Relaxed structures: Fm-3m BaF2(110) on P2/c InNbO4(110)

3 cells of BaF2(110) on 2 of InNbO4(110), with [1-12] along [1-10]; the film is strained by +0.2% and −3.5% in the plane and +1.5% along its normal. The learned potential PET-MAD placed the film on the substrate, for up to three pairs of terminations. DFT then relaxed up to 6 Å on each side of the interface, with the rest of the substrate held and the rest of the film rigid, and the same atoms of each slab alone.

The interface (27 Ba, 54 F, 20 In, 20 Nb and 80 O atoms), relaxed in r2SCAN+rVV10:
201
Lattice="-0.0866 7.5468 0 -10.2926 0 0 0 0 51.2" pbc="T T F"
O -9.011 1.048 6.583
O -3.864 1.048 6.583
O -8.536 4.556 6.64
O -3.389 4.556 6.64
In -8.753 6.582 7.213
In -3.607 6.582 7.213
Nb -9.021 2.817 7.293
Nb -3.875 2.817 7.293
O -5.59 3.191 7.696
O -0.444 3.191 7.696
O -6.895 7.212 7.836
O -1.748 7.212 7.836
O -8.146 2.551 8.924
O -3 2.551 8.924
O -9.767 6.237 9.015
O -4.621 6.237 9.015
In -6.312 3.42 9.633
In -1.166 3.42 9.633
Nb -6.291 7.186 9.558
Nb -1.145 7.186 9.558
O -5.476 1.367 9.815
O -0.329 1.367 9.815
O -7.24 5.285 9.84
O -2.094 5.285 9.84
O -7.852 0.002 10.629
O -2.705 0.002 10.629
O -9.665 3.933 10.695
O -4.519 3.933 10.695
In -8.863 1.82 10.92
In -3.717 1.82 10.92
Nb -8.872 5.631 10.906
Nb -3.726 5.631 10.906
O -5.344 6.615 11.425
O -0.197 6.615 11.425
O -7.101 2.847 11.588
O -1.954 2.847 11.588
O -8.119 5.521 12.628
O -2.973 5.521 12.628
O -9.83 1.754 12.781
O -4.684 1.754 12.781
Nb -6.303 2.767 13.296
Nb -1.157 2.767 13.296
In -6.346 6.555 13.284
In -1.2 6.555 13.284
O -7.257 0.854 13.536
O -2.11 0.854 13.536
O -5.546 4.478 13.502
O -0.4 4.478 13.502
O -7.922 3.097 14.383
O -2.776 3.097 14.383
O -9.719 7.02 14.417
O -4.573 7.02 14.417
Nb -8.876 1.184 14.623
Nb -3.73 1.184 14.623
In -8.919 4.943 14.635
In -3.773 4.943 14.635
O -5.349 2.197 15.138
O -0.203 2.197 15.138
O -7.146 5.977 15.291
O -2 5.977 15.291
O -8.119 1.089 16.343
O -2.973 1.089 16.343
O -9.916 4.869 16.497
O -4.77 4.869 16.497
In -6.346 2.123 16.999
In -1.2 2.123 16.999
Nb -6.389 5.882 17.012
Nb -1.243 5.882 17.012
O -5.546 0.046 17.218
O -0.4 0.046 17.218
O -7.343 3.969 17.251
O -2.197 3.969 17.251
O -9.719 2.589 18.132
O -4.573 2.589 18.132
O -8.009 6.212 18.099
O -2.863 6.212 18.099
Nb -8.963 4.299 18.338
Nb -3.816 4.299 18.338
In -8.919 0.511 18.351
In -3.773 0.511 18.351
O -5.436 5.312 18.853
O -0.29 5.312 18.853
O -7.146 1.545 19.007
O -2 1.545 19.007
O -8.171 4.21 20.045
O -3.011 4.219 20.046
O -9.938 0.425 20.188
O -4.779 0.451 20.233
Nb -6.386 1.47 20.73
Nb -1.242 1.455 20.728
In -6.403 5.247 20.713
In -1.26 5.261 20.729
O -0.44 3.146 20.939
O -5.568 3.151 20.92
O -7.407 7.085 20.979
O -2.28 7.073 21.078
O -8.01 1.798 21.808
O -2.862 1.77 21.836
O -9.782 5.686 21.825
O -4.644 5.701 21.857
In -3.775 3.647 22.009
Nb -9.041 7.409 22.027
In -8.943 3.66 22.06
Nb -3.969 7.446 22.12
O -0.294 0.904 22.525
O -5.527 0.897 22.64
O -1.951 4.508 22.747
O -7.103 4.583 22.678
O -8.555 7.418 23.787
O -3.405 7.383 23.874
O -4.437 3.832 23.98
O -9.679 3.877 24.044
In -1.38 0.472 24.206
Nb -6.125 4.398 24.294
In -6.732 0.748 24.436
Nb -1.117 4.292 24.411
O -1.653 2.427 24.83
O -7.042 2.805 24.802
O -0.967 6.13 24.805
O -6.17 6.234 24.767
F -6.956 0.569 26.554
F -0.914 4.264 26.613
F -5.924 4.392 26.6
Ba -8.532 4.008 26.736
Ba -4.812 6.813 26.939
F -9.465 1.782 27.126
F -4.162 1.752 27.083
F -2.322 6.964 27.161
Ba -1.669 1.845 27.356
F -9.163 5.517 28.87
Ba -8.296 0.518 29.032
F -7.617 3.082 29.043
Ba -5.039 3.024 29.08
F -4.161 5.509 29.119
Ba -1.508 5.596 29.146
F -5.711 0.432 29.184
F -0.599 0.504 29.357
F -2.415 3.161 29.371
F -9.124 1.777 31.324
F -4.129 1.787 31.336
Ba -8.379 4.298 31.317
F -5.789 4.266 31.347
F -7.626 6.812 31.317
Ba -1.487 1.789 31.434
F -0.664 4.334 31.359
Ba -4.988 6.796 31.354
F -2.376 6.788 31.359
Ba -8.338 0.521 33.569
F -5.729 0.51 33.569
F -0.654 0.534 33.569
F -7.544 3.05 33.569
Ba -4.936 3.037 33.569
F -2.327 3.025 33.569
F -9.217 5.541 33.569
F -4.142 5.566 33.569
Ba -1.534 5.553 33.569
F -9.174 1.768 35.779
F -4.099 1.792 35.779
Ba -1.49 1.779 35.779
Ba -8.381 4.295 35.779
F -5.772 4.283 35.779
F -0.697 4.308 35.779
F -7.588 6.823 35.779
Ba -4.979 6.81 35.779
F -2.37 6.799 35.779
Ba -8.338 0.521 37.989
F -5.729 0.51 37.988
F -0.654 0.534 37.989
F -7.544 3.05 37.989
Ba -4.936 3.037 37.989
F -2.327 3.025 37.988
F -9.217 5.541 37.988
F -4.142 5.566 37.989
Ba -1.534 5.553 37.989
F -9.165 1.762 40.218
F -4.108 1.797 40.218
Ba -1.492 1.779 40.188
Ba -8.382 4.295 40.188
F -5.763 4.277 40.218
F -0.706 4.313 40.218
F -7.597 6.828 40.218
Ba -4.98 6.81 40.188
F -2.362 6.793 40.218
F -5.723 0.498 42.409
F -0.664 0.546 42.41
F -2.321 3.014 42.409
F -7.555 3.062 42.41
F -9.211 5.529 42.409
F -4.153 5.577 42.41
Ba -8.341 0.521 42.487
Ba -4.939 3.036 42.487
Ba -1.537 5.552 42.487
Ba -1.492 1.779 44.507
Ba -8.382 4.294 44.507
Ba -4.98 6.81 44.507
F -4.055 1.701 44.595
F -9.222 1.861 44.596
F -0.653 4.217 44.595
F -5.82 4.377 44.596
F -7.543 6.732 44.595
F -2.418 6.892 44.596

The strained slab of Fm-3m BaF2(110) alone (27 Ba and 54 F atoms), relaxed in r2SCAN+rVV10:
81
Lattice="-0.0866 7.5468 0 -10.2926 0 0 0 0 30.72" pbc="T T F"
F -4.044 1.707 6.542
F -9.211 1.868 6.543
F -0.642 4.222 6.544
F -5.81 4.383 6.54
F -7.532 6.74 6.542
F -2.408 6.899 6.543
Ba -1.481 1.784 6.631
Ba -8.373 4.301 6.631
Ba -4.97 6.815 6.629
Ba -8.33 0.527 8.652
F -5.712 0.506 8.73
F -0.653 0.551 8.731
Ba -4.929 3.041 8.651
F -2.312 3.02 8.73
F -7.544 3.066 8.73
F -9.2 5.535 8.729
F -4.143 5.583 8.729
Ba -1.526 5.558 8.653
F -9.156 1.769 10.925
F -4.098 1.804 10.924
F -5.755 4.285 10.924
F -0.696 4.321 10.923
F -7.587 6.836 10.923
F -2.352 6.799 10.925
Ba -1.482 1.785 10.954
Ba -8.372 4.301 10.953
Ba -4.971 6.816 10.953
Ba -8.327 0.529 13.153
F -5.719 0.517 13.152
F -0.644 0.542 13.153
Ba -4.925 3.044 13.153
F -2.317 3.033 13.152
F -7.534 3.057 13.153
F -9.207 5.548 13.152
F -4.132 5.573 13.153
Ba -1.523 5.56 13.153
F -9.164 1.775 15.362
F -4.089 1.799 15.362
Ba -1.48 1.786 15.362
Ba -8.371 4.302 15.362
F -5.762 4.29 15.362
F -0.687 4.315 15.362
F -7.577 6.831 15.362
Ba -4.969 6.818 15.362
F -2.36 6.806 15.362
Ba -8.327 0.529 17.572
F -5.719 0.517 17.571
F -0.644 0.542 17.572
Ba -4.925 3.044 17.572
F -2.317 3.033 17.571
F -7.534 3.057 17.572
F -9.207 5.548 17.571
F -4.132 5.573 17.572
Ba -1.523 5.56 17.572
F -9.155 1.769 19.801
F -4.098 1.804 19.801
Ba -1.482 1.786 19.771
Ba -8.372 4.302 19.771
F -5.753 4.285 19.801
F -0.696 4.32 19.801
F -7.587 6.835 19.801
Ba -4.97 6.817 19.771
F -2.352 6.8 19.801
F -5.713 0.505 21.993
F -0.654 0.553 21.993
F -2.311 3.021 21.993
F -7.545 3.069 21.993
F -9.201 5.537 21.993
F -4.143 5.585 21.993
Ba -8.331 0.528 22.07
Ba -4.929 3.043 22.07
Ba -1.527 5.559 22.07
Ba -1.482 1.786 24.09
Ba -8.372 4.301 24.09
Ba -4.97 6.817 24.09
F -4.045 1.708 24.178
F -9.212 1.868 24.18
F -0.642 4.224 24.178
F -5.81 4.384 24.18
F -7.533 6.74 24.178
F -2.408 6.9 24.18
